Relaxed point defects in ScSe2 (C2/m)

Each is one defect in a periodic cell, named by the atoms that it adds and removes. Nearby atoms may have rearranged, and its site needn't be the most stable one. Unless it was free, the lattice is the bulk crystal's, which may come from another functional.

Li in place of one Sc atom (LiSc15Se32, charge -2), relaxed in r2SCAN:
48
Lattice="0.9087 7.7821 -5.2898 0.9087 -7.7821 -5.2898 -14.2571 0 -0.035" pbc="T T T"
Li -10.111 0.014 -9.485
Se -4.901 0.002 -9.491
Se -8.204 -2.011 -9.111
Se -1.147 0.002 -9.11
Se -8.2 2.014 -9.112
Se -10.447 -3.893 -6.808
Se -3.232 -1.954 -6.773
Se -10.436 -0.002 -6.761
Se -3.232 1.949 -6.774
Se -10.45 3.888 -6.808
Sc -8.611 -1.91 -6.505
Sc -8.611 1.905 -6.496
Sc -8.612 -5.861 -6.4
Se 0.525 -5.828 -6.427
Se -6.682 -3.88 -6.424
Sc -1.338 -3.906 -6.383
Se 0.521 -1.945 -6.397
Se -6.65 -0.002 -6.435
Sc -1.35 -0.002 -6.403
Se 0.523 1.941 -6.399
Se -6.68 3.877 -6.42
Sc -1.337 3.9 -6.382
Se 0.525 5.823 -6.429
Sc -8.614 5.854 -6.406
Se -12.924 -5.821 -4.245
Sc -3.932 -5.829 -4.19
Sc -11.033 -3.933 -4.204
Se -5.805 -3.895 -4.221
Se -12.881 -1.914 -4.226
Sc -3.947 -1.943 -4.19
Sc -10.909 0 -4.174
Se -5.832 0.001 -4.214
Se -12.883 1.911 -4.227
Sc -3.948 1.949 -4.191
Sc -11.039 3.936 -4.206
Se -5.805 3.901 -4.217
Se -12.93 5.818 -4.245
Sc -3.933 5.837 -4.189
Se -2.073 -3.884 -3.816
Se -9.116 -1.99 -3.829
Se -2.071 0.002 -3.83
Se -9.12 1.997 -3.83
Se -2.074 3.889 -3.817
Se -11.315 0.001 -1.562
Se -4.14 -1.943 -1.479
Se -4.139 1.933 -1.48
Se -7.587 -0.002 -1.11
Sc -2.23 -0.004 -1.105

Li in place of one Sc atom (LiSc15Se32, atomic moments summing to 1.3 μB), loosely relaxed in r2SCAN:
48
Lattice="0.9087 7.7821 -5.2898 0.9087 -7.7821 -5.2898 -14.2571 0 -0.035" pbc="T T T"
Li -9.996 -0.002 -9.457
Se -4.933 -0.002 -9.469
Se -8.24 -2.012 -9.115
Se -1.165 -0.003 -9.132
Se -8.249 2.009 -9.117
Se -10.441 -3.888 -6.801
Se -3.234 -1.943 -6.777
Se -10.431 0 -6.755
Se -3.23 1.941 -6.775
Se -10.442 3.893 -6.802
Sc -8.597 -1.898 -6.49
Sc -8.6 1.901 -6.484
Sc -8.607 -5.868 -6.414
Se 0.526 -5.828 -6.382
Se -6.679 -3.881 -6.405
Sc -1.377 -3.865 -6.409
Se 0.539 -1.943 -6.429
Se -6.634 0.006 -6.425
Sc -1.365 -0.004 -6.421
Se 0.537 1.95 -6.437
Se -6.675 3.893 -6.404
Sc -1.379 3.874 -6.409
Se 0.524 5.831 -6.371
Sc -8.603 5.871 -6.415
Se -12.874 -5.893 -4.258
Se -12.913 1.933 -4.256
Sc -3.954 -5.838 -4.204
Sc -10.979 -3.889 -4.179
Se -5.826 -3.891 -4.203
Se -12.915 -1.942 -4.243
Sc -3.952 -1.941 -4.202
Sc -10.924 -0.004 -4.169
Se -5.841 -0.003 -4.198
Sc -3.952 1.939 -4.201
Sc -10.98 3.897 -4.179
Se -5.826 3.883 -4.201
Sc -3.957 5.837 -4.206
Se -12.885 5.875 -4.239
Se -2.072 -3.89 -3.832
Se -9.119 -1.975 -3.82
Se -2.065 -0.002 -3.837
Se -9.124 1.976 -3.821
Se -2.074 3.89 -3.833
Se -11.319 0 -1.557
Se -4.136 -1.954 -1.487
Se -4.127 1.952 -1.484
Se -7.57 0.005 -1.105
Sc -2.286 -0.007 -1.129

Li in place of one Sc atom (LiSc15Se32, charge -1, atomic moments summing to 0.7 μB), relaxed in r2SCAN:
48
Lattice="0.9087 7.7821 -5.2898 0.9087 -7.7821 -5.2898 -14.2571 0 -0.035" pbc="T T T"
Li -10.037 0.015 -9.467
Se -4.924 0.001 -9.472
Se -8.232 -2.007 -9.12
Se -1.159 0.001 -9.124
Se -8.219 2.013 -9.12
Se -10.444 -3.889 -6.807
Se -3.232 -1.95 -6.773
Se -10.435 0 -6.762
Se -3.237 1.94 -6.772
Se -10.446 3.888 -6.807
Sc -8.602 -1.904 -6.495
Sc -8.602 1.902 -6.492
Sc -8.612 -5.869 -6.418
Se 0.532 -5.831 -6.4
Se -6.688 -3.886 -6.413
Sc -1.364 -3.892 -6.397
Se 0.527 -1.951 -6.414
Se -6.642 0.001 -6.423
Sc -1.349 -0.002 -6.413
Se 0.527 1.947 -6.418
Se -6.687 3.888 -6.412
Sc -1.368 3.876 -6.398
Se 0.525 5.827 -6.38
Sc -8.609 5.867 -6.422
Se -12.9 -5.873 -4.244
Sc -3.947 -5.832 -4.199
Sc -11.001 -3.919 -4.194
Se -5.812 -3.885 -4.215
Se -12.901 -1.936 -4.235
Sc -3.944 -1.94 -4.196
Sc -10.928 0.002 -4.178
Se -5.832 -0.001 -4.199
Se -12.903 1.934 -4.238
Sc -3.947 1.945 -4.195
Sc -10.999 3.909 -4.193
Se -5.816 3.889 -4.212
Sc -3.947 5.838 -4.2
Se -12.896 5.874 -4.232
Se -2.067 -3.891 -3.823
Se -9.122 -1.981 -3.828
Se -2.06 0.002 -3.833
Se -9.118 1.984 -3.829
Se -2.07 3.892 -3.825
Se -11.324 0 -1.563
Se -4.135 -1.948 -1.484
Se -4.14 1.941 -1.483
Se -7.58 0.001 -1.103
Sc -2.254 0.002 -1.116

Li in place of one Sc atom (LiSc15Se32), relaxed in HSE06:
48
Lattice="0.9087 7.7821 -5.2898 0.9087 -7.7821 -5.2898 -14.2571 0 -0.035" pbc="T T T"
Se -12.181 -1.329 -9.522
Li -9.715 0.002 -9.5
Se -4.954 0.006 -9.482
Se -12.153 1.156 -9.487
Se -8.161 -2.032 -9.126
Se -1.254 -0.003 -9.127
Se -8.171 2.061 -9.131
Se -10.468 -3.892 -6.822
Se -3.2 -1.977 -6.759
Se -10.445 0.005 -6.799
Se -3.214 1.948 -6.761
Se -10.469 3.913 -6.83
Sc -8.576 -1.899 -6.515
Sc -8.585 1.919 -6.514
Sc -8.572 -5.86 -6.421
Se -6.674 -3.866 -6.412
Se 0.529 -2.014 -6.413
Se -6.651 0.012 -6.432
Sc -1.348 -0.011 -6.409
Se 0.527 2.001 -6.41
Se -6.677 3.882 -6.41
Sc -1.386 3.897 -6.356
Sc -8.566 5.882 -6.418
Se 0.524 5.976 -6.378
Se 0.549 -6.04 -6.321
Sc -1.367 -3.931 -6.348
Sc -3.989 -5.82 -4.18
Se -5.853 -3.873 -4.203
Sc -10.794 -3.794 -4.164
Se -12.88 -2.05 -4.246
Sc -3.966 -1.95 -4.211
Sc -11.007 0.022 -4.19
Se -5.845 0.005 -4.218
Sc -3.964 1.957 -4.206
Se -12.895 2.086 -4.239
Sc -10.831 3.867 -4.171
Se -5.855 3.876 -4.201
Sc -3.993 5.825 -4.181
Se -9.079 -1.897 -3.851
Se -9.105 1.956 -3.858
Se -2.075 -3.888 -3.79
Se -2.104 0.001 -3.839
Se -2.075 3.893 -3.789
Se -11.284 0.008 -1.566
Se -4.198 -1.998 -1.486
Se -4.188 1.983 -1.485
Sc -2.436 -0.014 -1.168
Se -7.55 0.01 -1.126

Li in place of one Sc atom (LiSc15Se32, charge -1, atomic moments summing to 0.7 μB), relaxed in HSE06:
48
Lattice="0.9087 7.7821 -5.2898 0.9087 -7.7821 -5.2898 -14.2571 0 -0.035" pbc="T T T"
Se -4.918 -0.001 -9.48
Li -10.015 0.172 -9.455
Se -8.347 -1.963 -9.143
Se -1.173 0.006 -9.122
Se -8.176 2.058 -9.116
Se -10.435 -3.9 -6.789
Se -3.204 -1.961 -6.777
Se -3.244 1.913 -6.779
Se -10.444 3.884 -6.783
Se -10.43 -0.001 -6.741
Sc -8.595 -1.921 -6.472
Sc -8.592 1.895 -6.5
Sc -8.608 -5.889 -6.405
Se 0.54 -5.838 -6.428
Se -6.688 -3.902 -6.41
Sc -1.344 -3.924 -6.393
Se 0.542 -1.962 -6.427
Se -6.636 -0.011 -6.427
Sc -1.347 -0.009 -6.406
Se 0.532 1.931 -6.418
Sc -1.385 3.82 -6.405
Se -6.685 3.883 -6.399
Sc -8.608 5.86 -6.423
Se 0.5 5.821 -6.323
Se -12.932 -5.851 -4.25
Sc -3.96 -5.826 -4.209
Sc -11.032 -3.957 -4.187
Se -5.826 -3.881 -4.213
Se -12.902 -1.923 -4.248
Sc -3.944 -1.942 -4.21
Sc -10.916 0.007 -4.156
Se -5.833 -0.002 -4.209
Se -12.911 1.925 -4.238
Sc -3.962 1.955 -4.201
Sc -10.975 3.836 -4.176
Se -5.83 3.902 -4.198
Sc -3.946 5.836 -4.209
Se -12.825 5.9 -4.249
Se -2.08 -3.892 -3.82
Se -9.148 -1.996 -3.842
Se -2.078 0.005 -3.834
Se -9.083 1.987 -3.837
Se -2.081 3.889 -3.831
Se -4.092 -1.949 -1.486
Se -11.33 0.002 -1.545
Se -4.151 1.948 -1.488
Se -7.567 -0.012 -1.106
Sc -2.264 0.046 -1.114

Li in place of one Sc atom (LiSc15Se32, charge -2), relaxed in HSE06:
48
Lattice="0.9087 7.7821 -5.2898 0.9087 -7.7821 -5.2898 -14.2571 0 -0.035" pbc="T T T"
Li -10.121 0.011 -9.489
Se -4.902 0.003 -9.494
Se -8.221 -2.015 -9.113
Se -1.169 0.003 -9.111
Se -8.219 2.018 -9.112
Se -10.433 -3.894 -6.81
Se -3.215 -1.953 -6.774
Se -10.426 -0.002 -6.755
Se -3.215 1.945 -6.774
Se -10.433 3.889 -6.81
Sc -8.602 -1.914 -6.494
Sc -8.602 1.909 -6.488
Sc -8.613 -5.87 -6.396
Se 0.524 -5.823 -6.425
Se -6.683 -3.89 -6.414
Sc -1.334 -3.908 -6.377
Se 0.527 -1.949 -6.396
Se -6.644 -0.001 -6.429
Sc -1.343 -0.004 -6.396
Se 0.527 1.943 -6.398
Se -6.684 3.886 -6.412
Sc -1.335 3.899 -6.376
Se 0.524 5.816 -6.426
Sc -8.613 5.864 -6.401
Se -12.924 -5.825 -4.25
Sc -3.939 -5.826 -4.201
Sc -11.038 -3.935 -4.213
Se -5.818 -3.894 -4.218
Se -12.88 -1.909 -4.231
Sc -3.952 -1.946 -4.201
Sc -10.899 0.002 -4.169
Se -5.832 0.003 -4.214
Se -12.881 1.908 -4.233
Sc -3.952 1.954 -4.201
Sc -11.041 3.938 -4.213
Se -5.819 3.899 -4.216
Se -12.928 5.825 -4.25
Sc -3.94 5.834 -4.201
Se -2.087 -3.884 -3.816
Se -9.124 -2.004 -3.831
Se -2.087 0.003 -3.83
Se -9.124 2.009 -3.833
Se -2.088 3.889 -3.816
Se -11.312 -0.001 -1.558
Se -4.124 -1.939 -1.483
Se -4.124 1.931 -1.483
Se -7.576 -0.002 -1.11
Sc -2.223 -0.004 -1.098
